Relaxed crystal structures

BaMgTe2 (Pnma), relaxed in r2SCAN+rVV10:
{"group": "Pnma", "cell": {"a": 8.009, "b": 4.632, "c": 14.987}, "sites": [["Ba", "4c", 0.1248, 0.25, 0.1408], ["Mg", "4c", 0.4112, 0.25, 0.8927], ["Te", "4c", 0.1259, 0.25, 0.7535], ["Te", "4c", 0.2201, 0.25, 0.4765]]}

TmAgTe2 (P-421m), relaxed in r2SCAN+rVV10:
{"group": "P-42_1m", "cell": {"a": 7.041, "c": 4.57}, "sites": [["Ag", "2a", 0, 0, 0], ["Tm", "2c", 0, 0.5, 0.1973], ["Te", "4e", 0.2023, 0.7023, 0.7096]]}

PmAg3Te3 (R-3), relaxed in r2SCAN+rVV10:
{"group": "R-3", "cell": {"a": 7.805, "c": 22.013}, "sites": [["Ag", "18f", 0.0012, 0.3636, 0.1283], ["Pm", "6c", 0, 0, 0.3337], ["Te", "18f", 0.0014, 0.3143, 0.9245]]}

TmAgTe2 (P3m1), relaxed in r2SCAN+rVV10:
{"group": "P3m1", "cell": {"a": 4.397, "c": 7.305}, "sites": [["Tm", "1a", 0, 0, 0], ["Ag", "1b", "1/3", "2/3", 0.5915], ["Te", "1b", "1/3", "2/3", 0.219], ["Te", "1c", "2/3", "1/3", 0.758]]}
